Relaxed crystal structures

CeMgF6 (Fm-3m), relaxed in PBE:
{"group": "Fm-3m", "cell": {"a": 8.383}, "sites": [["Ce", "4a", 0, 0, 0], ["Mg", "4b", 0.5, 0.5, 0.5], ["F", "24e", 0.2596, 0, 0]]}

MgF2 (Im-3m), relaxed in PBE:
{"group": "Im-3m", "cell": {"a": 10.538}, "sites": [["Mg", "12d", 0.25, 0, 0.5], ["F", "24h", 0, 0.3563, 0.3563]]}

MgBrF5 (Imma), relaxed in PBE:
{"group": "Imma", "cell": {"a": 11.27, "b": 7.286, "c": 6.047}, "sites": [["Mg", "4a", 0, 0, 0], ["Br", "4d", 0.25, 0.25, 0.75], ["F", "4e", 0, 0.25, 0.0909], ["F", "16j", 0.1309, 0.0589, 0.7638]]}

MgGe2F6 (Pnnm), relaxed in PBE:
{"group": "Pnnm", "cell": {"a": 8.173, "b": 8.049, "c": 5.558}, "sites": [["Mg", "2a", 0, 0, 0], ["Ge", "4g", 0.3757, 0.7672, 0], ["F", "4g", 0.1445, 0.7971, 0], ["F", "8h", 0.1431, 0.1023, 0.2564]]}

MgSn2F6 (Pnnm), relaxed in PBE:
{"group": "Pnnm", "cell": {"a": 8.35, "b": 7.952, "c": 5.755}, "sites": [["Mg", "2a", 0, 0, 0], ["Sn", "4g", 0.3599, 0.7638, 0], ["F", "4g", 0.1086, 0.7745, 0], ["F", "8h", 0.1563, 0.074, 0.247]]}

MgSnF4 (P63mc), relaxed in PBE:
{"group": "P6_3mc", "cell": {"a": 6.287, "c": 7.719}, "sites": [["Mg", "2a", 0, 0, 0], ["F", "2a", 0, 0, 0.2503], ["Sn", "2b", "1/3", "2/3", 0.164], ["F", "6c", 0.1815, 0.363, -0.0014]]}

MgGe2F6 (C2/c), relaxed in PBE:
{"group": "C2/c", "cell": {"a": 10.302, "b": 8.591, "c": 9.749, "beta": 117.95}, "sites": [["Mg", "4e", 0, 0.1559, 0.25], ["Ge", "8f", 0.2529, 0.4903, 0.3691], ["F", "8f", 0.1366, 0.3218, 0.2458], ["F", "8f", 0.8596, 0.9936, 0.254], ["F", "8f", 0.1071, 0.1498, 0.4842]]}

MgSn2F6 (C2/c), relaxed in PBE:
{"group": "C2/c", "cell": {"a": 10.823, "b": 8.444, "c": 9.716, "beta": 119.13}, "sites": [["Mg", "4e", 0, 0.1781, 0.25], ["Sn", "8f", 0.2798, 0.5284, 0.3872], ["F", "8f", 0.1387, 0.3419, 0.2668], ["F", "8f", 0.851, 1.0119, 0.2187], ["F", "8f", 0.0684, 0.1486, 0.4827]]}

MgSn2F6 (Fdd2), relaxed in PBE:
{"group": "Fdd2", "cell": {"a": 11.125, "b": 18.023, "c": 8.182}, "sites": [["Mg", "8a", 0, 0, 0], ["Sn", "16b", 0.1984, 0.0448, 0.3911], ["F", "16b", 0.1308, -0.005, 0.1765], ["F", "16b", 0.8652, 0.9995, 0.8366], ["F", "16b", 0.9957, 0.1116, 0.0061]]}

MgXeF4 (P4/mmm), relaxed in PBE:
{"group": "P4/mmm", "cell": {"a": 3.913, "c": 8.743}, "sites": [["Mg", "1a", 0, 0, 0], ["Xe", "1b", 0, 0, 0.5], ["F", "2f", 0, 0.5, 0], ["F", "2g", 0, 0, 0.2697]]}
